Relaxed surfaces of Zn23Be2S24 (P1)

Miller indices refer to the conventional cell with roughly a = 3.8 Å, b = 16.3 Å, c = 16.3 Å, alpha = 69.9°, beta = 83.8°, gamma = 83.8°. A slab's termination, or an adsorbate's site, needn't be the most stable one. Unless it was free, the lattice is the bulk crystal's, which may come from another functional.

A (01-1) slab (4 Be, 48 S and 46 Zn atoms), relaxed in r2SCAN with the first 40 atoms held:
98
Lattice="3.7761 0 0 0.297 26.4599 0 0 0 31.0755" pbc="T T F"
S 4.004 26.329 12.505
Zn 1.944 3.904 12.557
S 3.941 21.218 12.63
Be 2.072 25.174 12.577
S 3.829 5.263 12.654
Zn 1.966 9.267 12.663
S 3.857 10.614 12.715
S 3.907 15.864 12.741
Zn 2.055 19.859 12.695
Zn 2.016 14.54 12.78
S 2.106 23.955 14.341
Zn 3.744 1.256 14.387
S 1.86 2.598 14.459
Zn 3.79 6.646 14.537
Zn 3.992 22.583 14.489
S 1.9 8.01 14.603
Zn 3.856 11.956 14.615
S 2.09 18.48 14.577
S 1.98 13.294 14.743
Zn 0.205 17.123 14.681
Zn 2.132 25.163 16.332
S 3.725 0.025 16.363
Zn 1.864 3.947 16.362
S 3.754 5.296 16.412
S 4.002 21.182 16.377
Zn 1.858 9.397 16.49
Zn 2.114 19.801 16.472
S 3.729 10.784 16.613
S 0.274 15.828 16.651
Zn 2.173 14.4 16.862
S 2.124 23.846 18.247
Zn 3.737 1.325 18.284
S 1.851 2.653 18.284
Zn 3.746 6.653 18.3
S 1.858 8.008 18.33
Zn 3.051 12.333 18.335
Be 0.248 17.114 18.304
S 2.132 18.3 18.285
Zn 4.011 22.509 18.268
Zn 2.156 14.372 19.816
S 1.991 13.341 6.842
S 2.033 7.791 6.891
S 1.944 18.715 6.851
S 1.696 24.441 7.127
S 2.159 2.431 7.264
Zn 3.879 12.259 7.392
Zn 3.832 17.635 7.427
Zn 0.144 6.699 7.458
Zn 3.579 23.285 7.602
Zn 0.267 1.378 7.993
Zn 2.007 9.162 8.75
Zn 1.983 14.554 8.811
Zn 1.927 19.981 8.78
Be 2.089 3.751 8.879
S 0.179 4.945 8.917
S 3.894 10.537 8.871
S 3.869 15.915 8.911
S 3.799 21.386 8.85
Zn 1.327 25.657 9.085
Zn 0.146 1.138 10.563
S 2.039 2.582 10.665
Zn 0.113 6.505 10.713
S 1.997 7.893 10.741
S 1.987 18.608 10.734
Zn 3.881 11.901 10.786
S 1.994 13.262 10.797
Zn 3.878 17.23 10.845
Zn 3.908 22.658 10.813
S 2.012 24.077 10.801
S 0.262 15.813 19.977
Zn 1.842 9.457 20.121
S 3.724 10.867 20.135
Zn 2.12 19.743 20.102
S 3.726 0.038 20.233
Zn 1.852 3.998 20.178
S 3.741 5.368 20.241
S 4.009 21.117 20.153
Zn 2.134 25.142 20.17
S 1.937 13.119 21.775
Be 3.781 12.008 21.921
S 1.854 8.116 22.049
Zn 0.207 17.02 22.039
S 2.099 18.386 22.007
S 1.843 2.686 22.121
S 2.128 23.754 22.056
Zn 3.73 1.322 22.227
Zn 3.74 6.74 22.174
Zn 4.014 22.386 22.154
Zn 1.915 9.94 23.389
Zn 2.02 14.74 23.37
Zn 2.12 20.066 23.534
Zn 1.847 4.43 23.58
Zn 2.135 25.442 23.577
S 3.803 11.082 23.787
S 3.908 15.775 23.986
S 3.735 5.517 24.135
S 4.008 21.14 24.102
S 3.726 0.052 24.157

A (01-1) slab (4 Be, 48 S and 46 Zn atoms), relaxed in r2SCAN with the first 42 atoms held:
98
Lattice="3.7761 0 0 0.297 26.4599 0 0 0 31.28" pbc="T T F"
S 2.106 23.955 12.426
Zn 3.744 1.256 12.473
S 1.86 2.598 12.544
Zn 3.79 6.646 12.623
Zn 3.992 22.583 12.574
S 1.9 8.01 12.689
Zn 3.856 11.956 12.701
S 2.09 18.48 12.663
S 1.98 13.294 12.828
Zn 0.205 17.123 12.767
S 3.725 0.025 14.448
Zn 1.864 3.947 14.447
Zn 2.132 25.163 14.418
S 3.754 5.296 14.497
S 4.002 21.182 14.463
Zn 1.858 9.397 14.575
Zn 2.114 19.801 14.557
S 3.729 10.784 14.698
S 0.274 15.828 14.736
Zn 2.173 14.4 14.948
S 2.124 23.846 16.332
Zn 3.737 1.325 16.369
S 1.851 2.653 16.369
Zn 3.746 6.653 16.386
S 1.858 8.008 16.416
Zn 3.051 12.333 16.42
Be 0.248 17.114 16.389
S 2.132 18.3 16.371
Zn 4.011 22.509 16.353
Zn 2.156 14.372 17.901
S 0.262 15.818 18.061
Zn 1.86 9.443 18.241
S 3.739 10.859 18.231
Zn 2.111 19.781 18.175
S 4 21.145 18.221
Zn 2.132 25.16 18.245
S 3.725 0.027 18.292
Zn 1.862 3.965 18.279
S 3.752 5.3 18.262
Be 3.801 11.956 20.024
S 1.957 13.112 19.952
Zn 0.194 17.146 20.004
S 3.865 10.747 6.789
S 3.91 15.959 6.799
S 3.956 21.367 6.811
S 0.062 5.058 6.975
Zn 1.976 9.67 7.335
Zn 2.022 14.908 7.392
Zn 2.067 20.281 7.367
Be 1.949 4.234 7.455
Zn 1.137 25.72 7.615
Zn 0.014 1.244 8.643
S 1.932 2.642 8.732
Zn 3.837 6.581 8.716
S 1.952 7.944 8.813
Zn 3.88 11.924 8.782
Zn 3.929 17.185 8.762
S 2.045 18.541 8.833
Zn 3.979 22.565 8.792
S 1.996 13.256 8.948
S 2.08 23.965 8.911
Zn 1.923 3.971 10.695
S 3.809 5.332 10.712
S 3.961 21.192 10.707
Be 2.092 25.139 10.675
S 3.993 26.306 10.653
Zn 1.959 9.282 10.761
S 3.851 10.639 10.764
S 3.914 15.912 10.773
Zn 2.073 19.833 10.778
Zn 2.022 14.575 10.89
Zn 3.759 6.689 20.106
S 1.872 8.055 20.107
S 2.085 18.49 20.115
Zn 4.004 22.461 20.132
Zn 3.737 1.352 20.194
S 1.851 2.716 20.243
S 2.118 23.826 20.18
S 3.82 10.78 21.763
Zn 2 14.435 21.922
S 3.896 15.781 21.875
Zn 1.926 9.435 21.998
S 3.979 21.099 22.036
S 3.722 0.005 22.103
S 3.755 5.427 22.081
Zn 2.086 19.736 22.131
Zn 1.864 4.055 22.204
Zn 2.128 25.097 22.182
Zn 3.866 12.336 23.423
Zn 3.793 7.207 23.497
Zn 3.939 17.408 23.462
Zn 3.74 1.725 23.588
Zn 4.002 22.782 23.56
S 1.905 8.314 24.017
S 1.978 13.374 24.003
S 1.852 2.808 24.149
S 2.051 18.464 24.061
S 2.114 23.853 24.132
